Relaxed structures: InVSe2

In InVSe2, a fraction x of the V atoms was replaced by Ni. Every composition used one cell of 12 atoms with 3 of these sites, and the atoms and the lattice relaxed.

InVSe2 (P-6m2), relaxed in r2SCAN (our DFT code):
{"group": "P-6m2", "cell": {"a": 3.334, "c": 8.991}, "sites": [["In", "1a", 0, 0, 0], ["Se", "2g", 0, 0, 0.328], ["V", "1d", "1/3", "2/3", 0.5]]}

InVSe2 (P-6m2), relaxed in PBEsol (our DFT code):
{"group": "P-6m2", "cell": {"a": 3.277, "c": 8.933}, "sites": [["In", "1a", 0, 0, 0], ["Se", "2g", 0, 0, 0.3261], ["V", "1f", "2/3", "1/3", 0.5]]}

InVSe2 (P-6m2), relaxed in SOGGA (VASP):
{"group": "P-6m2", "cell": {"a": 3.253, "c": 8.884}, "sites": [["In", "1a", 0, 0, 0], ["Se", "2g", 0, 0, 0.3247], ["V", "1d", "1/3", "2/3", 0.5]]}

InVSe2 (P-6m2), relaxed in LDA (VASP):
{"group": "P-6m2", "cell": {"a": 3.249, "c": 8.841}, "sites": [["In", "1a", 0, 0, 0], ["Se", "2g", 0, 0, 0.3251], ["V", "1d", "1/3", "2/3", 0.5]]}

InVSe2 (P-6m2), relaxed in HISS (our DFT code):
{"group": "P-6m2", "cell": {"a": 3.282, "c": 8.9}, "sites": [["In", "1a", 0, 0, 0], ["Se", "2g", 0, 0, 0.328], ["V", "1f", "2/3", "1/3", 0.5]]}

InVSe2 (P-6m2), relaxed in HSE06 (our DFT code):
{"group": "P-6m2", "cell": {"a": 3.296, "c": 8.991}, "sites": [["In", "1a", 0, 0, 0], ["Se", "2g", 0, 0, 0.3285], ["V", "1d", "1/3", "2/3", 0.5]]}

In3V2NiSe6 (P-62m), spin-polarized, relaxed in PBEsol (our DFT code):
{"group": "P-62m", "cell": {"a": 5.761, "c": 8.926}, "sites": [["In", "3f", 0, 0.6692, 0], ["Ni", "1b", 0, 0, 0.5], ["Se", "6i", 0, 0.6703, 0.3296], ["V", "2d", "1/3", "2/3", 0.5]]}

In3V2NiSe6 (P-62m), spin-polarized, relaxed in SOGGA (VASP):
{"group": "P-62m", "cell": {"a": 5.702, "c": 8.891}, "sites": [["In", "3f", 0, 0.6694, 0], ["Ni", "1b", 0, 0, 0.5], ["Se", "6i", 0, 0.6702, 0.3276], ["V", "2d", "1/3", "2/3", 0.5]]}

In3V2NiSe6 (P-62m), spin-polarized, relaxed in LDA (VASP) (doubtful):
{"group": "P-62m", "cell": {"a": 5.632, "c": 8.919}, "sites": [["In", "3f", 0, 0.6637, 0], ["Ni", "1b", 0, 0, 0.5], ["Se", "6i", 0, 0.668, 0.327], ["V", "2d", "1/3", "2/3", 0.5]]}

In3V2NiSe6 (P-62m), spin-polarized, relaxed in HSE06 (our DFT code):
{"group": "P-62m", "cell": {"a": 5.938, "c": 8.971}, "sites": [["In", "3f", 0, 0.3434, 0], ["Ni", "1b", 0, 0, 0.5], ["Se", "6i", 0, 0.3399, 0.3314], ["V", "2d", "1/3", "2/3", 0.5]]}

In3VNi2Se6 (P-62m), relaxed in PBEsol (our DFT code):
{"group": "P-62m", "cell": {"a": 5.773, "c": 8.797}, "sites": [["In", "3f", 0, 0.3328, 0], ["Ni", "2d", "1/3", "2/3", 0.5], ["Se", "6i", 0, 0.3327, 0.3323], ["V", "1b", 0, 0, 0.5]]}

In3VNi2Se6 (P-62m), relaxed in LDA (VASP):
{"group": "P-62m", "cell": {"a": 5.716, "c": 8.712}, "sites": [["In", "3f", 0, 0.667, 0], ["Ni", "2d", "1/3", "2/3", 0.5], ["Se", "6i", 0, 0.6669, 0.3311], ["V", "1b", 0, 0, 0.5]]}

In3VNi2Se6 (P-62m), relaxed in HSE06 (our DFT code):
{"group": "P-62m", "cell": {"a": 5.855, "c": 8.927}, "sites": [["In", "3f", 0, 0.6652, 0], ["Ni", "2d", "1/3", "2/3", 0.5], ["Se", "6i", 0, 0.6706, 0.3373], ["V", "1b", 0, 0, 0.5]]}

InNiSe2 (P-6m2), relaxed in r2SCAN (our DFT code):
{"group": "P-6m2", "cell": {"a": 3.411, "c": 8.667}, "sites": [["In", "1a", 0, 0, 0], ["Ni", "1d", "1/3", "2/3", 0.5], ["Se", "2g", 0, 0, 0.3397]]}

InNiSe2 (P-6m2), relaxed in PBEsol (our DFT code):
{"group": "P-6m2", "cell": {"a": 3.361, "c": 8.616}, "sites": [["In", "1a", 0, 0, 0], ["Ni", "1d", "1/3", "2/3", 0.5], ["Se", "2g", 0, 0, 0.3384]]}

InNiSe2 (P-6m2), relaxed in SOGGA (VASP):
{"group": "P-6m2", "cell": {"a": 3.329, "c": 8.584}, "sites": [["In", "1a", 0, 0, 0], ["Ni", "1f", "2/3", "1/3", 0.5], ["Se", "2g", 0, 0, 0.3365]]}

InNiSe2 (P-6m2), relaxed in LDA (VASP):
{"group": "P-6m2", "cell": {"a": 3.326, "c": 8.538}, "sites": [["In", "1a", 0, 0, 0], ["Ni", "1f", "2/3", "1/3", 0.5], ["Se", "2g", 0, 0, 0.337]]}

InNiSe2 (P-6m2), relaxed in HSE06 (our DFT code):
{"group": "P-6m2", "cell": {"a": 3.464, "c": 8.631}, "sites": [["In", "1a", 0, 0, 0], ["Ni", "1d", "1/3", "2/3", 0.5], ["Se", "2g", 0, 0, 0.3474]]}
